Relaxed surfaces of V9Nb16Si6Cr12Te2Cs (P-6m2)

Miller indices refer to the conventional cell with roughly a = 4.9 Å, c = 35.7 Å. A slab's termination, or an adsorbate's site, needn't be the most stable one. Unless it was free, the lattice is the bulk crystal's, which may come from another functional.

A (0001) slab (24 Cr, 2 Cs, 32 Nb, 12 Si, 4 Te and 18 V atoms), relaxed in r2SCAN:
92
Lattice="4.8719 0 0 0 8.4383 0 0 0 52.3298" pbc="T T F"
Cs 2.436 6.964 8.447
Te 0 0.002 11.261
Te 2.436 4.22 11.279
Nb 2.436 1.412 11.483
Nb 0 5.624 11.486
Nb 0 2.809 12.325
Nb 2.436 7.04 12.34
V 2.436 2.786 13.848
V 1.196 4.936 13.848
V 3.675 4.936 13.848
V 1.239 0.718 13.854
V 3.633 0.718 13.854
V 0 7.013 13.854
Nb 0 2.815 15.451
Nb 2.436 7.033 15.453
Si 2.436 4.219 15.946
Si 0 0.002 15.951
Nb 2.436 1.408 16.477
Nb 0 5.627 16.477
Cr 0 1.453 17.984
Cr 1.179 3.495 17.983
Cr 3.693 3.495 17.983
Cr 2.436 5.671 17.982
Cr 1.257 7.714 17.984
Cr 3.615 7.714 17.984
Nb 2.436 1.408 19.48
Nb 0 5.627 19.48
Si 0 0.001 20.005
Si 2.436 4.221 20.004
Nb 0 2.814 20.525
Nb 2.436 7.034 20.525
Cr 1.256 0.727 22.024
Cr 3.616 0.727 22.024
Cr 2.436 2.77 22.024
Cr 1.18 4.946 22.024
Cr 3.692 4.946 22.024
Cr 0 6.989 22.024
Nb 0 2.814 23.525
Nb 2.436 7.033 23.525
Si 0 0.001 24.049
Si 2.436 4.221 24.049
Nb 2.436 1.408 24.557
Nb 0 5.627 24.557
V 0 1.436 26.165
V 1.193 3.503 26.165
V 3.679 3.503 26.165
V 2.436 5.655 26.165
V 1.243 7.722 26.165
V 3.629 7.722 26.165
Nb 2.436 1.408 27.773
Nb 0 5.627 27.773
Si 0 0.001 28.281
Si 2.436 4.22 28.281
Nb 0 2.814 28.805
Nb 2.436 7.033 28.805
Cr 1.256 0.727 30.306
Cr 3.616 0.727 30.306
Cr 2.436 2.77 30.306
Cr 1.18 4.946 30.306
Cr 3.692 4.946 30.306
Cr 0 6.989 30.306
Nb 0 2.814 31.804
Nb 2.436 7.033 31.805
Si 0 0.002 32.326
Si 2.436 4.22 32.325
Nb 2.436 1.407 32.85
Nb 0 5.627 32.85
Cr 0 1.452 34.348
Cr 1.179 3.495 34.346
Cr 3.693 3.495 34.346
Cr 2.436 5.672 34.346
Cr 1.257 7.714 34.347
Cr 3.615 7.714 34.347
Nb 2.436 1.408 35.853
Nb 0 5.627 35.853
Si 0 0 36.383
Si 2.436 4.222 36.379
Nb 0 2.814 36.877
Nb 2.436 7.034 36.879
V 1.24 0.717 38.482
V 3.632 0.717 38.482
V 2.436 2.794 38.476
V 1.197 4.937 38.476
V 3.674 4.937 38.476
V 0 7.005 38.482
Nb 0 2.82 39.99
Nb 2.436 7.028 40.005
Nb 2.436 1.405 40.844
Nb 0 5.632 40.847
Te 0 0.001 41.051
Te 2.436 4.221 41.069
Cs 0 2.745 43.883

A (0001) slab with Cr12CsNb14Si6Te2V9 beyond the crystal's formula (48 Cr, 4 Cs, 62 Nb, 24 Si, 8 Te and 36 V atoms), relaxed in r2SCAN:
182
Lattice="4.8719 0 0 0 8.4383 0 0 0 88.2796" pbc="T T F"
Cs 2.436 1.354 9.035
Te 0 0.025 11.359
Te 2.436 4.147 11.397
Nb 0 5.608 11.472
Nb 2.436 6.981 12.332
Nb 0 2.824 12.389
V 1.239 0.682 13.829
V 3.632 0.682 13.829
V 2.436 2.756 13.815
V 1.191 4.918 13.872
V 3.681 4.918 13.872
V 0 6.977 13.853
Nb 0 2.775 15.446
Nb 2.436 7 15.45
Si 2.436 4.174 15.955
Si 0 8.416 15.953
Nb 2.436 1.366 16.468
Nb 0 5.595 16.481
Cr 0 1.42 17.983
Cr 1.175 3.458 17.982
Cr 3.697 3.458 17.982
Cr 2.436 5.644 17.981
Cr 1.258 7.684 17.983
Cr 3.614 7.684 17.983
Nb 2.436 1.376 19.481
Nb 0 5.596 19.478
Si 2.436 4.189 20.001
Si 0 8.408 20.005
Nb 0 2.784 20.527
Nb 2.436 7.002 20.528
Cr 1.256 0.695 22.024
Cr 3.615 0.695 22.024
Cr 2.436 2.738 22.023
Cr 1.179 4.914 22.023
Cr 3.693 4.914 22.023
Cr 0 6.956 22.023
Nb 0 2.782 23.524
Nb 2.436 7.001 23.525
Si 2.436 4.188 24.048
Si 0 8.407 24.048
Nb 2.436 1.375 24.557
Nb 0 5.594 24.559
V 0 1.404 26.164
V 1.193 3.47 26.164
V 3.679 3.47 26.164
V 2.436 5.622 26.164
V 1.243 7.69 26.164
V 3.629 7.69 26.164
Nb 2.436 1.375 27.773
Nb 0 5.594 27.773
Si 2.436 4.188 28.281
Si 0 8.407 28.281
Nb 0 2.781 28.805
Nb 2.436 7.001 28.804
Cr 1.256 0.694 30.305
Cr 3.616 0.694 30.305
Cr 2.436 2.738 30.305
Cr 1.18 4.913 30.305
Cr 3.692 4.913 30.305
Cr 0 6.957 30.305
Nb 0 2.782 31.804
Nb 2.436 7.001 31.804
Si 2.436 4.188 32.325
Si 0 8.407 32.325
Nb 2.436 1.375 32.85
Nb 0 5.594 32.85
Cr 0 1.42 34.346
Cr 1.179 3.462 34.346
Cr 3.692 3.462 34.346
Cr 2.436 5.639 34.346
Cr 1.256 7.682 34.346
Cr 3.615 7.682 34.346
Nb 2.436 1.375 35.852
Nb 0 5.594 35.852
Si 2.436 4.188 36.38
Si 0 8.407 36.38
Nb 0 2.781 36.877
Nb 2.436 7.001 36.877
V 1.238 0.684 38.478
V 3.633 0.684 38.478
V 2.436 2.758 38.478
V 1.197 4.903 38.478
V 3.674 4.903 38.478
V 0 6.977 38.478
Nb 0 2.782 39.996
Nb 2.436 7.001 39.996
Nb 2.436 1.375 40.839
Nb 0 5.595 40.839
Te 2.436 4.188 41.086
Te 0 8.407 41.086
Cs 0 2.782 44.14
Cs 2.436 7.001 44.14
Te 2.436 4.188 47.194
Te 0 8.407 47.194
Nb 2.436 1.375 47.441
Nb 0 5.595 47.441
Nb 0 2.782 48.284
Nb 2.436 7.001 48.284
V 1.238 0.684 49.802
V 3.633 0.684 49.802
V 2.436 2.758 49.801
V 1.197 4.903 49.801
V 3.674 4.903 49.801
V 0 6.977 49.801
Nb 0 2.781 51.403
Nb 2.436 7.001 51.403
Si 2.436 4.188 51.899
Si 0 8.407 51.899
Nb 2.436 1.375 52.428
Nb 0 5.594 52.428
Cr 0 1.42 53.934
Cr 1.179 3.462 53.934
Cr 3.692 3.462 53.934
Cr 2.436 5.639 53.934
Cr 1.256 7.682 53.934
Cr 3.615 7.682 53.934
Nb 2.436 1.375 55.43
Nb 0 5.594 55.43
Si 2.436 4.188 55.955
Si 0 8.407 55.955
Nb 0 2.782 56.475
Nb 2.436 7.001 56.475
Cr 1.256 0.694 57.974
Cr 3.616 0.694 57.974
Cr 2.436 2.738 57.974
Cr 1.18 4.913 57.974
Cr 3.692 4.913 57.974
Cr 0 6.957 57.975
Nb 0 2.781 59.475
Nb 2.436 7.001 59.475
Si 2.436 4.188 59.999
Si 0 8.407 59.999
Nb 2.436 1.375 60.507
Nb 0 5.594 60.507
V 0 1.404 62.115
V 1.193 3.47 62.116
V 3.679 3.47 62.116
V 2.436 5.622 62.115
V 1.243 7.69 62.116
V 3.629 7.69 62.116
Nb 2.436 1.375 63.722
Nb 0 5.594 63.721
Si 2.436 4.188 64.232
Si 0 8.407 64.232
Nb 0 2.782 64.756
Nb 2.436 7.001 64.755
Cr 1.256 0.695 66.256
Cr 3.615 0.695 66.256
Cr 2.436 2.738 66.257
Cr 1.179 4.914 66.257
Cr 3.693 4.914 66.257
Cr 0 6.956 66.256
Nb 0 2.784 67.753
Nb 2.436 7.002 67.752
Si 2.436 4.189 68.278
Si 0 8.408 68.274
Nb 2.436 1.376 68.799
Nb 0 5.596 68.802
Cr 0 1.42 70.297
Cr 1.175 3.458 70.298
Cr 3.697 3.458 70.298
Cr 2.436 5.644 70.299
Cr 1.258 7.684 70.297
Cr 3.614 7.684 70.297
Nb 2.436 1.366 71.812
Nb 0 5.595 71.799
Si 2.436 4.174 72.324
Si 0 8.416 72.326
Nb 0 2.775 72.834
Nb 2.436 7 72.83
V 1.191 4.918 74.408
V 3.681 4.918 74.408
V 0 6.977 74.426
V 1.239 0.682 74.451
V 3.632 0.682 74.451
V 2.436 2.756 74.465
Nb 0 2.824 75.89
Nb 2.436 6.981 75.947
Nb 0 5.608 76.807
Te 0 0.025 76.92
Te 2.436 4.147 76.882
Cs 2.436 1.354 79.245

A (0001) slab with Cr12CsNb12Si6Te2V9 beyond the crystal's formula (48 Cr, 4 Cs, 60 Nb, 24 Si, 8 Te and 36 V atoms), relaxed in r2SCAN:
180
Lattice="4.8719 0 0 0 8.4383 0 0 0 88.2796" pbc="T T F"
Cs 2.436 7.104 8.699
Te 2.436 4.233 11.398
Te 0 8.421 11.403
Nb 0 2.815 12.445
Nb 2.436 7.026 12.532
V 1.235 0.731 13.85
V 3.637 0.731 13.85
V 2.436 2.786 13.84
V 1.19 4.917 13.851
V 3.682 4.917 13.851
V 0 7.007 13.86
Nb 0 2.814 15.469
Nb 2.436 7.03 15.465
Si 0 0.001 15.98
Si 2.436 4.218 15.98
Nb 2.436 1.405 16.5
Nb 0 5.625 16.5
Cr 0 1.456 18.001
Cr 1.174 3.489 18
Cr 3.698 3.489 18
Cr 2.436 5.677 18.001
Cr 1.262 7.709 18.001
Cr 3.609 7.709 18.001
Nb 2.436 1.406 19.503
Nb 0 5.624 19.502
Si 2.436 4.219 20.019
Si 0 8.437 20.02
Nb 0 2.812 20.549
Nb 2.436 7.031 20.549
Cr 1.256 0.725 22.042
Cr 3.615 0.725 22.042
Cr 2.436 2.768 22.042
Cr 1.18 4.944 22.042
Cr 3.692 4.944 22.042
Cr 0 6.987 22.042
Nb 0 2.812 23.544
Nb 2.436 7.031 23.543
Si 0 -0.001 24.067
Si 2.436 4.219 24.066
Nb 2.436 1.406 24.578
Nb 0 5.625 24.578
V 0 1.434 26.182
V 1.193 3.501 26.182
V 3.679 3.501 26.182
V 2.436 5.653 26.182
V 1.243 7.72 26.182
V 3.629 7.72 26.182
Nb 2.436 1.406 27.791
Nb 0 5.625 27.791
Si 0 -0.001 28.298
Si 2.436 4.219 28.298
Nb 0 2.812 28.823
Nb 2.436 7.031 28.823
Cr 1.256 0.725 30.323
Cr 3.616 0.725 30.323
Cr 2.436 2.768 30.323
Cr 1.18 4.944 30.323
Cr 3.692 4.944 30.323
Cr 0 6.988 30.323
Nb 0 2.812 31.822
Nb 2.436 7.031 31.822
Si 0 0 32.342
Si 2.436 4.219 32.342
Nb 2.436 1.406 32.867
Nb 0 5.625 32.867
Cr 0 1.45 34.363
Cr 1.179 3.493 34.363
Cr 3.692 3.493 34.363
Cr 2.436 5.669 34.363
Cr 1.256 7.712 34.363
Cr 3.615 7.712 34.363
Nb 2.436 1.406 35.868
Nb 0 5.625 35.868
Si 0 0 36.397
Si 2.436 4.219 36.397
Nb 0 2.812 36.893
Nb 2.436 7.031 36.893
V 1.238 0.715 38.494
V 3.633 0.715 38.494
V 2.436 2.789 38.494
V 1.198 4.934 38.494
V 3.674 4.934 38.494
V 0 7.008 38.494
Nb 0 2.813 40.011
Nb 2.436 7.032 40.011
Nb 2.436 1.406 40.853
Nb 0 5.625 40.853
Te 0 0 41.1
Te 2.436 4.219 41.1
Cs 0 2.813 44.14
Cs 2.436 7.032 44.14
Te 0 0 47.18
Te 2.436 4.219 47.18
Nb 2.436 1.406 47.426
Nb 0 5.625 47.426
Nb 0 2.813 48.269
Nb 2.436 7.032 48.269
V 1.238 0.715 49.786
V 3.633 0.715 49.786
V 2.436 2.789 49.786
V 1.198 4.934 49.786
V 3.674 4.934 49.786
V 0 7.008 49.786
Nb 0 2.812 51.387
Nb 2.436 7.031 51.387
Si 0 0 51.883
Si 2.436 4.219 51.883
Nb 2.436 1.406 52.411
Nb 0 5.625 52.411
Cr 0 1.45 53.917
Cr 1.179 3.493 53.917
Cr 3.692 3.493 53.917
Cr 2.436 5.669 53.917
Cr 1.256 7.712 53.917
Cr 3.615 7.712 53.917
Nb 2.436 1.406 55.413
Nb 0 5.625 55.413
Si 0 0 55.937
Si 2.436 4.219 55.937
Nb 0 2.812 56.458
Nb 2.436 7.031 56.458
Cr 1.256 0.725 57.957
Cr 3.616 0.725 57.957
Cr 2.436 2.768 57.957
Cr 1.18 4.944 57.957
Cr 3.692 4.944 57.957
Cr 0 6.988 57.957
Nb 0 2.812 59.457
Nb 2.436 7.031 59.457
Si 0 -0.001 59.981
Si 2.436 4.219 59.981
Nb 2.436 1.406 60.489
Nb 0 5.625 60.489
V 0 1.434 62.097
V 1.193 3.501 62.097
V 3.679 3.501 62.097
V 2.436 5.653 62.097
V 1.243 7.72 62.097
V 3.629 7.72 62.097
Nb 2.436 1.406 63.702
Nb 0 5.625 63.702
Si 0 -0.001 64.213
Si 2.436 4.219 64.213
Nb 0 2.812 64.736
Nb 2.436 7.031 64.736
Cr 1.256 0.725 66.238
Cr 3.615 0.725 66.238
Cr 2.436 2.768 66.238
Cr 1.18 4.944 66.238
Cr 3.692 4.944 66.238
Cr 0 6.987 66.238
Nb 0 2.812 67.73
Nb 2.436 7.031 67.731
Si 2.436 4.219 68.261
Si 0 8.437 68.259
Nb 2.436 1.406 68.777
Nb 0 5.624 68.778
Cr 0 1.456 70.278
Cr 1.174 3.489 70.279
Cr 3.698 3.489 70.279
Cr 2.436 5.677 70.279
Cr 1.262 7.709 70.278
Cr 3.609 7.709 70.278
Nb 2.436 1.405 71.779
Nb 0 5.625 71.779
Si 0 0.001 72.3
Si 2.436 4.218 72.3
Nb 0 2.814 72.811
Nb 2.436 7.03 72.815
V 1.235 0.731 74.43
V 3.637 0.731 74.43
V 2.436 2.786 74.439
V 1.19 4.917 74.429
V 3.682 4.917 74.429
V 0 7.007 74.42
Nb 2.436 7.026 75.748
Nb 0 2.815 75.835
Te 2.436 4.233 76.882
Te 0 8.421 76.876
Cs 2.436 7.104 79.58
